Relaxed crystal structures

CsCuSnS3 (P2221), relaxed in r2SCAN+rVV10:
{"group": "P222_1", "cell": {"a": 5.488, "b": 9.915, "c": 5.499}, "sites": [["Cs", "2b", 0.2533, 0.5, 0], ["Sn", "2c", 0, 0.1443, 0.25], ["Cu", "2d", 0.5, 0.8538, 0.25], ["S", "2a", 0.2765, 0, 0], ["S", "4e", 0.2556, 0.2756, 0.5049]]}

CsCuSnS3 (C2/c), relaxed in r2SCAN+rVV10:
{"group": "C2/c", "cell": {"a": 11.078, "b": 11.077, "c": 20.923, "beta": 97.6}, "sites": [["Cs", "8f", 0.0836, 0.1881, 0.086], ["Cs", "8f", 0.1655, 0.4372, 0.4138], ["Cu", "4e", 0, 0.0621, 0.25], ["Cu", "4e", 0, 0.5637, 0.25], ["Cu", "8f", 0.2493, 0.1871, 0.7499], ["Sn", "8f", 0.029, 0.1873, 0.866], ["Sn", "8f", 0.2212, 0.4374, 0.6346], ["S", "8f", 0.0778, 0.313, 0.5591], ["S", "8f", 0.1045, 0.4318, 0.1919], ["S", "8f", 0.1162, 0.0559, 0.69], ["S", "8f", 0.1336, 0.1937, 0.3081], ["S", "8f", 0.1464, 0.3185, 0.81], ["S", "8f", 0.1734, 0.0618, 0.941]]}

CsCuSnS3 (P-4m2), relaxed in r2SCAN+rVV10:
{"group": "P-4m2", "cell": {"a": 7.863, "c": 9.952}, "sites": [["Cs", "4k", 0.2457, 0.5, 0.333], ["Cu", "4h", 0.2462, 0.2462, 0], ["Sn", "2e", 0, 0, 0.254], ["Sn", "2g", 0, 0.5, 0.7662], ["S", "4j", 0.2566, 0, 0.8724], ["S", "4k", 0.2617, 0.5, 0.8835], ["S", "4j", 0.2638, 0, 0.3971]]}

CsCuSnS3 (P21/m), relaxed in r2SCAN+rVV10:
{"group": "P2_1/m", "cell": {"a": 7.717, "b": 3.948, "c": 11.27, "beta": 104.1}, "sites": [["Cs", "2e", 0.8026, 0.75, 0.6641], ["Cu", "2e", 0.687, 0.75, 0.9616], ["Sn", "2e", 0.3248, 0.25, 0.7526], ["S", "2e", 0.1033, 0.25, 0.8617], ["S", "2e", 0.6283, 0.25, 0.8702], ["S", "2e", 0.2916, 0.75, 0.6105]]}

Cs2Cu2SnS4 (Ibam), relaxed in r2SCAN+rVV10:
{"group": "Ibam", "cell": {"a": 5.569, "b": 11.574, "c": 14.075}, "sites": [["Cs", "8j", 0.2275, 0.3748, 0], ["Cu", "8g", 0, 0.2765, 0.25], ["Sn", "4a", 0, 0, 0.25], ["S", "16k", 0.2289, 0.1327, 0.1531]]}

CsCuSnS3 (Pm), relaxed in r2SCAN+rVV10:
{"group": "Pm", "cell": {"a": 7.66, "b": 3.961, "c": 10.74, "beta": 99.51}, "sites": [["Cs", "1b", 0.421, 0.5, 0.669], ["Cs", "1a", 0.8185, 0, 0.3121], ["Cu", "1a", 0.0009, 0, 0.0079], ["Cu", "1a", 0.4907, 0, 0.9936], ["Sn", "1a", 0.933, 0, 0.7324], ["Sn", "1b", 0.3046, 0.5, 0.2213], ["S", "1a", 0.2123, 0, 0.8641], ["S", "1a", 0.7219, 0, 0.8707], ["S", "1b", 0.8957, 0.5, 0.5849], ["S", "1b", 0.0102, 0.5, 0.1142], ["S", "1b", 0.5336, 0.5, 0.094], ["S", "1a", 0.3532, 0, 0.3667]]}

CuInSnSe4 (I-4), relaxed in r2SCAN+rVV10:
{"group": "I-4", "cell": {"a": 5.672, "c": 11.362}, "sites": [["In", "2a", 0, 0, 0], ["Sn", "2b", 0, 0, 0.5], ["Cu", "2c", 0, 0.5, 0.25], ["Se", "8g", 0.265, 0.2429, 0.1439]]}

CsCuSnS3 (I-4m2), relaxed in r2SCAN+rVV10:
{"group": "I-4m2", "cell": {"a": 7.832, "c": 19.986}, "sites": [["Cs", "8i", 0.244, 0, 0.6684], ["Cu", "8g", 0.2525, 0.2525, 0], ["Sn", "4e", 0, 0, 0.1156], ["Sn", "4f", 0, 0.5, 0.8759], ["S", "8i", 0.2672, 0, 0.9395], ["S", "8i", 0.2389, 0, 0.4376], ["S", "8i", 0.2389, 0, 0.1966]]}
